Relaxed structures: amorphous SiO2/HfO2 with an oxide layer of 50% Al and 50% Li

Each slab has the added oxide between SiO2 below and HfO2 above. Learned potentials melted, quenched and relaxed it. DFT then relaxed only its middle, for up to 12 steps.

A slab (Al4Hf24Li4O104Si24), relaxed in r2SCAN:
160
Lattice="10.5 0 0 0 10.5 0 0 0 28" pbc="T T F"
O 8.34 2.939 5.271
O 9.342 5.638 5.51
O 2.795 9.296 5.701
O 0.24 7.899 5.834
O 4.373 0.968 5.859
O 0.444 3.66 5.869
Si 9.357 4.074 5.957
O 2.63 5.498 5.975
O 7.881 7.636 6.231
O 5.598 9.187 6.281
O 5.832 3.13 6.399
Si 9.432 7.019 6.378
Si 4.148 9.952 6.406
O 2.979 3.093 6.475
Si 1.805 4.212 6.6
O 5.072 6.774 6.568
Si 1.552 8.604 6.574
Si 4.413 2.364 6.707
Si 7.42 2.819 6.679
Si 6.339 7.835 6.845
Si 3.541 6.37 7.023
O 8.438 3.956 7.355
O 2.469 7.542 7.438
O 0.802 9.751 7.437
O 7.462 1.465 7.612
O 9.897 6.681 7.918
O 3.784 10.035 7.999
O 1.189 4.68 8.057
O 4.423 2.023 8.295
O 3.766 5.393 8.298
O 6.7 7.83 8.423
Si 0.62 0.262 8.676
O 9.77 1.144 8.663
O 1.883 1.278 8.677
Si 3.447 0.871 8.86
Si 0.252 5.694 8.918
Si 8.202 1.289 9.067
O 7.276 0.13 9.67
O 9.8 4.628 9.729
O 8.043 2.64 9.93
Si 4.22 5.746 9.868
Li 1.748 8 9.925
O 5.797 6.046 10.024
Si 6.828 7.322 9.966
O 1.033 9.907 10.074
O 0.624 6.573 10.198
O 3.517 0.398 10.408
O 8.289 6.881 10.356
O 3.533 7.163 10.383
Si 9.309 3.358 10.635
O 3.694 4.625 10.912
O 6.438 8.598 10.949
O 10.281 2.24 11.148
Al 9.564 6.111 11.205
Si 6.976 10.108 11.173
Si 2.206 10.341 11.238
O 8.781 4.391 11.815
O 8.451 10.362 11.819
O 2.583 8.898 11.928
Si 3.407 7.488 12.023
O 5.966 0.485 12.127
O 1.348 3.943 12.089
O 1.781 0.867 12.348
Si 2.762 4.653 12.282
Al 0.822 2.3 12.628
O 2.446 6.278 12.58
O 9.953 6.873 12.706
O 4.713 7.477 12.921
O 6.976 5.576 13.037
O 6.888 2.829 13.05
Si 7.773 4.218 13.165
Si 8.964 0.249 13.305
Si 6.34 1.362 13.477
O 9.745 1.63 13.604
O 3.448 4.035 13.59
O 9.85 9.485 13.697
Si 9.514 7.879 13.879
Li 1.076 6.242 14.045
O 7.576 0.485 14.164
Hf 6.091 6.847 14.313
O 7.953 7.815 14.29
O 8.832 4.085 14.36
O 1.157 2.681 14.486
O 5.189 1.302 14.615
Li 4.259 9.975 14.695
Al 9.947 2.893 14.961
Al 2.504 3.717 15.015
O 0.134 7.575 15.025
O 5.46 5.154 15.124
O 5.53 8.7 15.222
Li 7.367 9.426 15.266
O 1.414 5.001 15.566
O 3.535 3.166 16.451
O 8.785 9.712 16.551
Hf 5.083 1.526 16.677
O 9.634 3.334 16.688
O 3.851 10.293 16.674
O 9.135 6.591 16.845
O 6.488 6.831 16.764
Hf 10.301 8.439 16.827
O 4.022 6.738 16.91
Hf 5.413 5.061 17.041
O 6.432 2.979 17.093
Hf 0.118 5.234 17.067
Hf 5.213 8.532 17.171
O 6.328 0.089 17.263
O 1.227 9.647 17.283
O 1.047 7.023 17.667
Hf 8.178 3.307 18.218
Hf 7.858 6.761 18.346
Hf 7.984 10.114 18.308
Hf 2.636 10.403 18.303
O 1.552 1.586 18.424
Hf 2.71 3.108 18.398
O 1.577 4.732 18.38
Hf 2.774 6.54 18.403
O 6.892 4.984 18.47
O 6.681 8.47 18.624
O 4.185 1.561 18.681
O 8.777 1.456 18.75
O 4.1 4.877 18.773
O 9.375 4.915 18.816
O 3.734 8.499 18.776
O 9.299 8.459 18.791
O 2.868 3.209 20.465
O 8.12 3.208 20.456
O 2.87 6.708 20.467
O 8.121 6.708 20.456
O 2.868 10.21 20.466
O 8.119 10.209 20.456
O 0.147 3.205 20.656
O 5.394 3.204 20.661
O 0.148 6.706 20.654
O 5.395 6.703 20.659
O 0.146 10.204 20.657
O 5.394 10.204 20.661
Hf 9.534 1.455 20.941
Hf 9.533 4.955 20.941
Hf 9.534 8.454 20.94
Hf 4.281 1.455 20.953
Hf 4.281 4.954 20.952
Hf 4.283 8.454 20.951
Hf 1.616 3.204 22.049
Hf 6.87 3.203 22.043
Hf 1.616 6.704 22.048
Hf 6.87 6.703 22.042
Hf 1.617 10.203 22.049
Hf 6.87 10.203 22.043
O 2.911 1.457 22.425
O 8.164 1.457 22.413
O 2.911 4.954 22.424
O 8.163 4.956 22.411
O 2.911 8.456 22.422
O 8.162 8.456 22.41
O 0.47 1.454 22.469
O 5.724 1.453 22.474
O 0.469 4.955 22.47
O 5.723 4.954 22.474
O 0.469 8.453 22.471
O 5.723 8.453 22.474

A slab (Al4Hf24Li4O104Si24), relaxed in r2SCAN:
160
Lattice="10.5 0 0 0 10.5 0 0 0 28" pbc="T T F"
O 6.88 1.986 5.335
O 9.453 3.037 5.325
O 0.9 5.006 5.428
O 8.8 5.603 5.549
O 7.811 8.13 5.57
O 8.746 0.333 5.708
O 3.539 5.602 5.726
O 6.226 5.941 5.828
Si 8.409 1.913 5.911
Si 9.922 4.499 5.945
O 1.839 7.519 5.939
O 4.389 0.881 5.987
O 4.967 3.49 6.034
Si 2.026 5.938 6.192
Si 7.684 6.596 6.171
O 2.057 10.131 6.239
Si 5.539 1.998 6.258
Si 4.941 5.082 6.345
O 10.185 8.838 6.258
Si 8.664 9.329 6.318
Si 1.22 8.806 6.682
Si 3.386 0.126 7.029
O 8.416 2.32 7.482
O 10.035 4.465 7.574
O 3.985 9.291 7.715
O 5.978 1.661 7.804
O 1.813 5.718 7.793
O 7.998 6.759 7.786
O 8.048 9.364 7.838
O 4.933 5.23 7.948
O 3.024 1.074 8.272
Li 0.03 1.976 8.29
O 1.264 8.725 8.303
O 1.68 3.224 8.371
Si 0.859 4.606 8.488
O 5.887 7.891 8.497
Si 7.259 2.281 8.597
Si 7.469 8.053 8.638
Si 4.512 8.521 9.016
O 6.803 3.733 9.134
O 10.274 0.255 9.182
Si 2.862 2.376 9.205
O 4.178 3.247 9.349
Si 5.313 4.388 9.263
O 3.598 7.312 9.634
Si 0.686 9.415 9.625
O 7.849 1.289 9.684
O 0.27 4.789 9.967
O 7.785 8.19 10.198
O 4.89 9.63 10.173
Si 9.255 0.92 10.34
O 10.298 8.285 10.312
O 5.253 5.388 10.507
O 10.018 2.337 10.579
O 2.349 1.957 10.652
O 1.747 9.95 10.682
Si 4.029 6.402 10.95
Si 10.265 3.844 11.215
Si 8.995 8.624 11.231
O 5.842 1.387 11.399
O 9.038 10.279 11.436
Si 5.093 0.033 11.539
Si 2.202 0.669 11.671
O 2.957 5.532 11.734
O 8.85 4.277 11.889
O 4.677 7.511 11.898
O 3.616 0.176 12.223
O 0.849 3.919 12.348
Li 7.98 6.272 12.547
O 8.905 7.828 12.55
Li 5.887 2.566 12.821
O 5.873 9.605 12.823
O 1.201 1.042 12.853
Al 2.051 4.907 13.104
Si 5.372 8.049 13.22
Si 8.634 4.016 13.545
O 7.014 4.032 13.655
O 6.512 7.019 13.688
O 1.537 6.359 14.043
O 9.511 2.808 14.13
Li 8.067 8.248 14.104
O 5.224 1.55 14.235
O 9.055 5.463 14.179
O 2.37 3.605 14.348
O 4.303 8.353 14.378
Al 6.187 0.129 14.516
Hf 0.836 1.967 14.596
O 7.787 10.113 14.674
Hf 6.136 5.325 15.085
O 4.111 5.478 15.112
Hf 2.932 7.309 15.302
Hf 10.296 6.446 15.389
O 2.457 0.89 15.523
O 9.418 8.135 15.457
Al 4.161 1.289 15.599
O 10.494 0.44 15.691
Al 9.093 9.842 15.763
O 1.604 8.527 16.074
O 5.341 10.487 16.147
Hf 2.834 4.161 16.28
O 6.371 3.893 16.383
O 6.425 6.697 16.445
O 1.005 3.207 16.496
O 1.701 5.949 16.489
O 4.046 2.605 16.786
O 9.591 5.382 16.904
Hf 1.564 10.29 17.108
O 3.702 7.501 17.365
O 8.689 10.013 17.459
Hf 10.241 3.867 17.897
O 4.004 4.971 17.886
O 3.319 10.493 17.959
O 8.774 2.557 18.051
Hf 5.5 3.467 18.058
Hf 5.458 6.723 18.102
Hf 5.208 10.318 18.174
Hf 2.009 6.88 18.279
O 0.63 1.139 18.47
Hf 9.174 0.787 18.73
O 6.13 1.541 18.698
O 1.22 8.614 18.7
O 6.064 8.59 18.723
O 1.158 5.08 18.811
O 6.426 5.098 18.819
O 4.957 3.348 20.391
O 10.206 3.343 20.383
O 4.957 6.848 20.39
O 10.205 6.846 20.383
O 10.207 10.347 20.387
O 4.958 10.35 20.391
O 2.237 3.349 20.578
O 7.486 3.35 20.585
O 2.236 6.847 20.583
O 7.486 6.851 20.59
O 2.238 10.346 20.582
O 7.488 10.352 20.585
Hf 1.123 1.597 20.864
Hf 6.372 1.6 20.874
Hf 1.124 5.096 20.865
Hf 6.374 5.1 20.875
Hf 1.124 8.597 20.867
Hf 6.375 8.601 20.873
Hf 3.708 3.347 21.974
Hf 8.962 3.347 21.972
Hf 3.711 6.846 21.975
Hf 8.964 6.848 21.975
Hf 3.71 10.347 21.974
Hf 8.961 10.35 21.974
O 10.26 1.598 22.343
O 5.009 5.099 22.349
O 10.26 5.095 22.34
O 5.008 8.597 22.346
O 10.26 8.593 22.343
O 2.565 1.6 22.39
O 5.008 1.597 22.351
O 7.817 1.601 22.399
O 2.565 5.097 22.395
O 7.819 5.098 22.401
O 2.566 8.598 22.396
O 7.818 8.604 22.4

A slab (Al4Hf24Li4O104Si24), relaxed in r2SCAN:
160
Lattice="10.5 0 0 0 10.5 0 0 0 28" pbc="T T F"
O 8.882 0.385 5.098
O 0.942 1.291 5.191
O 3.593 0.827 5.325
O 0.524 9.231 5.32
O 6.196 0.616 5.41
O 0.556 6.672 5.552
Si 10.387 0.167 5.678
O 2.601 3.229 5.833
Si 7.65 1.052 5.944
Si 2.325 1.642 5.934
O 7.774 2.646 5.891
O 9.667 4.363 6.049
O 2.803 8.039 6.057
O 5.389 7.23 6.24
Si 1.197 8.036 6.173
Si 4.857 0.524 6.309
O 7.023 5.058 6.314
O 4.294 5.002 6.645
Si 0.125 5.529 6.619
Si 8.195 3.984 6.67
Si 5.708 5.776 6.902
Si 4.173 8.086 6.918
Si 2.924 4.26 7.048
O 4.696 9.592 7.01
O 10.269 0.291 7.288
O 1.544 5.079 7.279
O 7.701 0.554 7.496
O 2.305 1.253 7.537
O 4.858 1.587 7.566
O 9.619 6.216 7.713
O 0.794 8.129 7.771
O 8.791 8.791 8.193
Si 8.999 10.402 8.198
O 8.339 3.732 8.267
Si 3.509 1.893 8.444
O 3.883 7.493 8.411
Si 9.894 7.629 8.449
O 3.242 3.494 8.453
O 5.988 5.991 8.489
Si 4.953 6.837 9.475
O 9.101 0.402 9.771
Si 8.686 3.569 9.832
O 10.276 7.122 9.912
O 3.64 1.478 9.968
O 10.165 3.039 10.134
O 5.741 8.002 10.268
O 7.56 2.463 10.356
Li 0.244 1.343 10.513
O 8.473 5.077 10.461
O 4.142 5.934 10.564
Li 0.928 4.118 10.814
Si 7.937 0.968 10.88
O 6.774 10.337 10.907
Si 9.447 6.253 11.016
O 2.791 3.754 11.314
Si 3.286 2.166 11.387
Si 5.99 9.027 11.505
O 8.716 7.453 11.735
O 1.962 1.235 11.776
Si 3.533 5.169 11.868
O 0.062 5.437 11.9
O 4.532 9.543 12.095
O 8.543 1.166 12.361
O 4.471 2.075 12.427
O 2.4 6.05 12.634
O 6.633 8.311 12.791
O 4.737 4.748 12.866
Si 1.796 0.746 13.334
Si 0.861 5.908 13.292
Li 5.951 6.307 13.546
Hf 8.534 7.944 13.608
O 0.708 10.148 13.591
Al 4.942 3.181 13.679
Si 4.321 9.614 13.696
O 0.005 7.178 13.831
O 3.243 0.309 14.046
O 7.758 6.21 14.125
O 1.681 2.108 14.178
Hf 8.249 1.561 14.317
O 3.555 8.29 14.257
O 6.495 2.735 14.407
O 0.921 4.715 14.357
O 8.779 9.815 14.486
O 9.121 3.55 14.596
O 5.616 10.006 14.558
Al 0.388 3.111 14.951
Al 8.549 5.135 15.178
O 4.873 6.228 15.217
Al 10.395 10.233 15.219
O 10 1.462 15.304
O 4.11 3.015 15.265
Si 3.766 7.385 15.57
Hf 2.887 1.451 16.053
O 7.404 1.106 16.215
O 2.492 6.624 16.221
O 1.521 10.298 16.195
Li 3.176 4.54 16.262
O 7.248 4.628 16.338
O 7.262 8.093 16.304
O 1.516 2.993 16.427
Hf 5.929 2.81 16.472
Hf 6.05 9.794 16.472
O 9.34 6.027 16.579
O 4.831 1.008 16.746
O 4.674 8.222 16.694
Hf 5.811 6.14 17.02
O 9.623 9.86 17.058
O 4.997 4.423 17.346
O 9.548 2.938 17.512
Hf 8.6 8.136 17.806
Hf 8.688 1.137 17.924
Hf 8.702 4.667 17.989
O 2.615 1.278 18.104
Hf 1.529 6.455 18.053
Hf 1.123 9.839 18.131
O 2.571 4.641 18.217
O 7.091 2.759 18.281
O 0.082 7.928 18.287
O 2.556 8.274 18.283
O 7.232 9.882 18.261
Hf 1.011 3.003 18.356
O 7.358 6.404 18.379
O 0.124 4.917 18.635
O 0.125 1.065 18.702
O 4.791 6.472 19.16
O 4.692 9.928 19.424
O 4.646 2.889 19.541
O 8.144 1.126 19.929
Hf 3.695 4.638 19.938
O 8.167 8.201 19.897
Hf 3.682 1.159 19.988
O 8.1 4.608 19.954
O 2.301 6.442 20.04
Hf 3.676 8.218 19.987
O 2.19 9.967 20.045
O 2.197 2.92 20.074
Hf 6.62 2.92 20.311
Hf 6.619 6.424 20.31
Hf 6.62 9.921 20.314
O 5.73 1.171 20.936
O 5.731 4.672 20.929
O 5.729 8.171 20.937
O 10.205 2.911 20.967
O 10.204 6.417 20.97
O 10.204 9.915 20.978
Hf 9.142 1.169 21.683
Hf 9.143 4.67 21.67
Hf 9.142 8.17 21.679
O 2.782 1.167 21.856
Hf 1.456 2.916 21.903
O 2.784 4.671 21.855
Hf 1.457 6.418 21.905
O 2.786 8.17 21.867
Hf 1.457 9.915 21.909
O 7.928 2.919 22.03
O 7.926 6.413 22.026
O 7.925 9.915 22.036
O 0.417 4.665 22.743
O 0.416 1.17 22.752
O 0.415 8.164 22.75

A slab (Al4Hf24Li4O104Si24), relaxed in r2SCAN:
160
Lattice="10.5 0 0 0 10.5 0 0 0 28" pbc="T T F"
O 8.595 2.858 5.245
O 0.786 3.398 5.421
O 10.207 0.818 5.509
O 5.875 2.416 5.566
O 2.65 5.409 5.583
O 3.262 2.797 5.719
Si 10.053 2.413 5.847
O 3.583 8.041 5.793
O 1.741 9.798 5.785
O 4.184 0.282 6.005
Si 7.246 3.088 6.146
Si 2.167 3.931 6.124
Si 4.482 1.883 6.25
O 9.866 8.601 6.203
Si 0.245 10.005 6.319
O 7.181 4.684 6.428
O 5.073 6.066 6.357
Si 3.532 6.531 6.397
O 7.477 7.368 6.394
Si 3.209 9.513 6.38
Si 6.567 6.095 6.931
Si 8.673 8.107 7.227
O 10.048 2.59 7.457
O 7.49 2.323 7.555
O 4.572 2.184 7.839
O 2.063 4.099 7.758
O 2.935 6.519 7.917
O 0.291 10.341 7.909
O 3.147 9.309 7.983
O 8.343 9.506 8.022
Si 8.811 2.454 8.477
O 8.938 7.068 8.496
O 6.499 6.269 8.552
Si 2.335 5.307 8.829
Si 9.527 10.202 8.919
O 8.876 3.791 9.334
O 9.044 1.167 9.386
Si 4.753 1.759 9.387
Si 3.453 9.578 9.543
O 4.634 0.161 9.569
Li 4.742 6.54 9.642
Si 7.736 6.75 9.586
O 3.625 4.99 9.796
O 1.089 5.676 9.75
O 6.196 2.141 9.995
O 3.556 2.449 10.227
O 9.866 9.421 10.237
O 7.186 8.097 10.292
O 4.061 8.266 10.345
O 2.153 10.073 10.386
O 7.81 5.569 10.696
Si 8.648 4.18 10.873
Si 3.712 3.861 11.045
O 9.936 7.093 11.136
O 7.349 0.184 11.18
Si 0.515 5.888 11.283
Si 6.866 1.729 11.435
O 10.079 4.534 11.6
Si 9.896 8.619 11.632
Si 7.175 9.134 11.575
O 8.014 2.917 11.653
O 5.128 3.901 11.765
O 2.477 4.141 12.026
Si 4.298 8.277 12.034
Si 1.945 10.083 12.015
O 5.789 8.864 12.344
O 1.45 6.388 12.428
O 8.506 8.794 12.448
O 0.645 9.22 12.435
O 4.079 6.819 12.543
O 1.787 1.093 12.62
Li 0.984 3.134 12.621
O 3.299 9.425 12.611
O 6.004 1.669 12.768
Al 2.879 5.702 13.248
Al 5.173 3.161 13.426
O 4.158 4.578 13.962
O 3.837 1.966 14.079
Si 2.326 1.369 14.184
Li 5.329 0.633 14.294
O 1.521 2.731 14.684
O 6.301 3.25 14.913
O 2.166 5.77 14.937
O 1.967 0.078 15.036
O 9.214 2.79 15.023
Hf 7.984 4.348 15.269
O 7.163 6.143 15.254
Hf 3.22 3.88 15.521
Li 8.203 0.8 15.864
O 6.051 0.565 16.017
Hf 0.203 2.784 16.424
O 9.811 4.9 16.432
O 2.403 8.224 16.564
O 9.874 0.854 16.655
O 3.988 2.324 16.668
O 4.587 4.933 16.699
Hf 1.282 6.513 16.676
O 10.408 8.156 16.679
O 5.261 8.192 16.77
Hf 1.13 10.005 16.847
Hf 6.116 6.354 16.944
Hf 6.081 2.451 16.997
O 1.835 4.353 16.982
O 1.604 1.492 17.227
O 7.317 4.196 17.163
Al 6.117 9.76 17.194
O 7.745 9.261 17.417
O 7.58 1.539 17.882
O 7.789 6.562 18.13
Hf 9.124 8.21 18.221
Hf 3.692 8.252 18.188
Hf 8.993 4.896 18.299
O 2.502 6.485 18.323
Al 9.208 1.136 18.409
Hf 3.264 1.46 18.4
O 9.898 2.932 18.442
Hf 3.457 4.67 18.442
O 2.499 9.954 18.38
O 5.081 10.009 18.622
O 5.125 2.963 18.747
O 10.338 6.386 18.664
O 10.169 10.024 18.736
O 5.022 6.451 18.759
O 2.486 3.063 19.125
O 3.932 1.228 20.381
O 9.183 1.234 20.375
O 3.929 4.731 20.379
O 9.177 4.733 20.376
O 3.931 8.231 20.382
O 9.18 8.225 20.379
O 1.208 1.226 20.577
O 6.46 1.228 20.568
O 1.206 4.728 20.581
O 6.456 4.728 20.569
O 1.208 8.222 20.58
O 6.458 8.228 20.57
Hf 0.093 2.977 20.863
Hf 5.342 2.977 20.86
Hf 0.092 6.475 20.869
Hf 5.342 6.478 20.859
Hf 0.095 9.975 20.862
Hf 5.341 9.978 20.863
Hf 2.679 1.225 21.966
Hf 7.929 1.228 21.958
Hf 2.68 4.725 21.967
Hf 7.926 4.727 21.96
Hf 2.679 8.224 21.969
Hf 7.927 8.226 21.961
O 3.972 2.977 22.332
O 9.22 2.98 22.331
O 3.975 6.478 22.335
O 9.221 6.477 22.34
O 3.973 9.98 22.338
O 9.221 9.98 22.329
O 1.531 2.976 22.393
O 6.779 2.978 22.386
O 1.533 6.475 22.399
O 6.78 6.478 22.384
O 1.531 9.974 22.392
O 6.78 9.978 22.387

A slab (Al4Hf24Li4O104Si24), relaxed in r2SCAN:
160
Lattice="10.5 0 0 0 10.5 0 0 0 28" pbc="T T F"
O 2.804 2.815 5.332
O 8.186 3.61 5.313
O 4.209 0.537 5.543
O 5.684 2.677 5.479
O 9.304 6.249 5.57
O 7.726 0.898 5.697
O 0.268 4.088 5.653
O 0.856 7.983 5.754
Si 4.201 2.12 5.905
Si 7.235 2.443 5.988
Si 9.264 4.665 5.986
O 8.827 8.846 5.996
O 6.186 9.282 5.975
O 3.549 8.567 6.063
Si 1.425 3.113 6.223
Si 9.853 7.605 6.306
Si 4.667 9.713 6.364
Si 7.643 9.903 6.389
O 0.707 1.694 6.617
Si 2.077 8.446 6.738
O 1.689 9.894 7.343
O 4.124 2.274 7.511
O 8.797 4.752 7.541
O 7.365 2.613 7.61
O 1.978 3.761 7.609
Si 0.971 0.713 7.9
O 10.065 7.369 7.932
O 2.145 7.383 7.971
O 4.688 10.034 7.952
O 7.71 10.076 7.999
Si 2.926 2.761 8.478
Si 7.881 3.848 8.528
O 10.11 0.345 8.663
O 1.993 1.491 8.907
Si 0.854 7.152 8.935
O 6.677 4.644 9.224
Si 8.678 10.351 9.247
Si 4.497 9.837 9.54
O 0.826 5.703 9.631
O 8.878 3.238 9.664
O 3.629 3.255 9.864
O 2.952 9.987 9.903
O 4.971 8.365 10.041
O 8.988 9.024 10.111
O 0.856 8.156 10.182
O 5.327 0.453 10.404
O 7.888 0.743 10.37
Si 6.686 5.176 10.746
O 6.841 6.759 10.79
Si 10.294 9.018 11.064
O 0.581 10.461 11.123
Si 9.162 3.548 11.231
Si 1.111 5.334 11.194
Si 6.655 0.278 11.338
Si 3.799 3.937 11.323
O 2.72 5.124 11.338
Si 5.843 7.915 11.339
Si 2.22 10.255 11.315
O 0.205 4.009 11.422
O 5.278 4.688 11.451
O 7.97 4.63 11.578
O 6.69 9.216 11.797
O 2.465 1.238 11.925
O 9.006 2.397 12.338
O 0.864 6.411 12.309
O 2.659 9.15 12.339
Li 2.912 7.318 12.502
Li 0.106 1.307 12.595
O 5.029 7.231 12.551
O 10.008 8.72 12.583
O 6.578 1.073 12.759
O 3.648 3.159 12.751
Si 2.967 1.781 13.362
Al 0.275 7.493 13.536
O 6.195 3.813 13.806
Hf 5.435 5.592 13.796
Hf 7.822 2.719 14.008
O 4.016 0.747 14.066
Li 2.714 9.461 14.111
Al 5.738 0.449 14.242
O 1.629 1.811 14.333
O 9.429 6.845 14.343
O 1.76 7.844 14.432
O 3.674 5.67 14.532
O 8.711 4.329 14.732
O 9.099 1.357 14.994
O 6.878 6.255 15.004
O 6.509 9.584 15.039
Si 8.474 5.886 15.143
O 6.486 1.632 15.372
Al 2.684 6.78 15.428
Hf 0.523 1.702 16.114
Hf 7.975 -0.001 16.198
O 3.871 7.462 16.564
O 9.046 6.072 16.709
O 1.6 6.317 16.715
O 9.956 10.294 16.694
O 9.748 3.153 16.928
O 1.669 3.364 16.876
O 4.515 3.639 16.913
O 5.045 10.433 17.141
Hf 5.505 8.497 17.193
Hf 5.606 1.88 17.302
Hf 0.359 4.893 17.392
O 7.54 8.724 17.381
O 1.675 0.788 17.486
O 7.511 1.237 17.737
Al 5.586 4.897 17.75
O 6.389 6.457 17.82
O 6.751 3.626 18.009
Hf 3.027 3.466 18.398
Hf 8.293 7.018 18.364
Hf 8.559 2.912 18.5
Hf 2.789 7.018 18.455
O 1.79 8.656 18.535
Hf 0.353 10.074 18.471
Li 3.386 10.393 18.491
O 4.236 1.814 18.84
O 9.385 4.963 18.903
O 1.695 5.059 18.867
O 4.254 5.118 18.892
O 4.475 8.315 18.9
O 9.647 8.408 18.931
O 9.863 1.421 19.011
O 3.054 3.25 20.578
O 8.304 3.258 20.581
O 3.059 6.756 20.577
O 8.307 6.754 20.583
O 3.057 10.261 20.582
O 8.308 10.255 20.582
O 0.332 3.256 20.778
O 5.582 3.253 20.775
O 0.335 6.754 20.771
O 5.585 6.756 20.779
O 0.334 10.255 20.78
O 5.587 10.255 20.773
Hf 4.468 1.504 21.066
Hf 9.72 1.504 21.066
Hf 4.471 5.004 21.061
Hf 9.718 5.005 21.066
Hf 4.472 8.506 21.063
Hf 9.721 8.504 21.066
Hf 1.806 3.253 22.165
Hf 7.053 3.253 22.166
Hf 1.807 6.753 22.161
Hf 7.057 6.754 22.169
Hf 1.806 10.254 22.167
Hf 7.056 10.254 22.165
O 3.099 1.506 22.541
O 8.348 1.507 22.537
O 3.101 5.003 22.531
O 8.35 5.006 22.541
O 3.101 8.506 22.533
O 8.351 8.504 22.539
O 0.658 1.505 22.593
O 5.907 1.504 22.592
O 0.659 5.007 22.591
O 5.908 5.004 22.59
O 0.66 8.502 22.592
O 5.909 8.508 22.593

A slab (Al4Hf24Li4O104Si24), relaxed in r2SCAN:
160
Lattice="10.5 0 0 0 10.5 0 0 0 28" pbc="T T F"
O 7.322 1.73 5.262
O 6.641 9.567 5.342
O 9.236 10.458 5.371
O 7.495 7.1 5.528
O 0.609 8.67 5.487
O 7.77 4.581 5.58
O 1.306 0.767 5.731
Si 7.697 0.242 5.814
O 10.034 6.24 5.793
O 4.83 7.526 5.93
O 2.22 6.694 5.988
Si 0.179 10.134 6.025
Si 6.352 8.117 6.074
O 3.028 2.708 6.201
Si 7.357 3.101 6.169
Si 8.454 5.959 6.17
O 4.219 4.967 6.29
Si 0.727 7.261 6.288
Si 3.73 6.478 6.554
O 5.844 3.1 6.786
Si 1.938 1.7 6.903
Si 4.263 3.494 6.957
O 8.655 2.882 7.097
O 7.672 0.173 7.449
O 0.671 2.4 7.704
O 6.643 8.289 7.657
O 0.143 10.117 7.656
O 8.443 6.073 7.803
O 0.541 7.594 7.888
O 2.887 0.908 7.989
O 3.634 6.554 8.152
Si 9.725 2.888 8.285
O 3.903 3.24 8.549
Si 7.491 9.409 8.457
Si 0.024 8.908 8.736
O 10.012 4.357 8.919
O 8.902 8.786 8.911
Si 3.647 1.749 9.161
O 6.594 2.648 9.268
Si 8.897 5.507 9.312
O 9.279 1.826 9.413
O 5.134 5.123 9.601
Si 4.213 6.437 9.671
O 6.889 10.162 9.726
O 4.877 0.963 9.846
Si 6.501 1.197 10.05
Si 6.178 4.003 10.095
O 7.59 4.819 10.12
Li 0.976 6.856 10.123
O 0.785 9.115 10.101
O 9.649 6.5 10.282
O 5.193 7.594 10.286
O 2.797 2.094 10.511
Li 1.347 0.773 10.748
O 2.918 6.412 10.723
Si 9.149 1.722 11.037
O 7.511 1.502 11.332
O 5.267 3.276 11.335
O 10.042 0.494 11.498
O 9.701 3.104 11.642
Si 3.785 2.67 11.745
Si 5.418 7.778 11.903
Al 0.305 9.363 11.872
Li 9.659 6.929 12.072
O 1.129 7.672 12.185
O 6.504 8.932 12.232
O 2.893 3.859 12.309
Si 2.631 7.105 12.261
O 1.808 10.271 12.346
O 3.918 8.086 12.474
O 5.963 6.388 12.58
O 9.215 8.783 12.649
O 3.857 1.463 12.821
Al 9.892 4.011 13.067
O 8.914 5.461 13.14
Si 7.76 9.12 13.268
Si 2.616 0.558 13.475
O 2.7 6.051 13.507
Si 2.526 4.462 13.76
Hf 7.194 5.682 13.939
O 7.6 0.084 13.999
O 0.929 4.112 13.99
O 1.576 1.534 14.266
O 9.159 2.925 14.263
O 7.44 7.934 14.417
O 6.479 3.793 14.481
O 3.273 10.132 14.604
Hf 7.587 1.824 14.879
O 3.523 3.86 14.895
Hf 0.306 2.41 15.454
Al 5.087 3.471 15.582
O 7.574 5.979 15.939
O 9.086 1.388 16.123
O 5.959 1.949 16.218
Al 7.705 7.781 16.166
Hf 2.914 9.643 16.452
O 4.413 8.392 16.581
O 9.02 8.781 16.631
O 0.42 3.922 16.688
O 1.378 8.401 16.653
O 0.98 0.855 16.98
O 5.148 4.543 17.023
Hf 9.478 10.406 17.52
O 3.724 0.785 17.598
O 6.771 7.561 17.688
Hf 6.832 5.468 17.762
O 7.637 0.282 18.1
Hf 5.717 1.05 18.198
O 8.364 4.377 18.16
O 2.583 3.14 18.424
Hf 4.581 7.932 18.443
Hf 10.278 4.285 18.456
O 2.974 6.39 18.481
Hf 1.321 7.836 18.519
Hf 1.958 1.297 18.669
Hf 3.862 4.544 18.709
O 2.886 9.115 18.657
O 0.163 6.185 19.038
Li 7.27 8.911 19.019
O 0.153 9.61 19.033
O 0.17 2.435 19.128
O 5.273 2.773 19.081
O 5.393 6.034 19.133
O 5.46 9.665 19.093
O 1.534 0.92 20.75
O 6.783 0.92 20.739
O 1.533 4.418 20.746
O 6.781 4.423 20.739
O 1.535 7.923 20.745
O 6.783 7.919 20.738
O 4.256 0.923 20.932
O 9.509 0.921 20.939
O 4.252 4.421 20.931
O 9.507 4.422 20.939
O 4.257 7.921 20.939
O 9.505 7.924 20.934
Hf 0.124 2.672 21.231
Hf 5.372 2.673 21.219
Hf 0.12 6.174 21.225
Hf 5.37 6.17 21.221
Hf 0.124 9.671 21.23
Hf 5.372 9.673 21.219
Hf 2.79 0.92 22.331
Hf 8.036 0.919 22.325
Hf 2.786 4.419 22.329
Hf 8.033 4.421 22.326
Hf 2.786 7.921 22.33
Hf 8.033 7.92 22.324
O 1.491 2.672 22.707
O 3.936 2.671 22.748
O 6.74 2.674 22.692
O 1.488 6.175 22.697
O 3.93 6.167 22.75
O 6.736 6.171 22.696
O 9.178 6.173 22.749
O 1.494 9.67 22.705
O 3.936 9.674 22.748
O 6.74 9.672 22.693
O 9.181 2.671 22.752
O 9.182 9.669 22.752
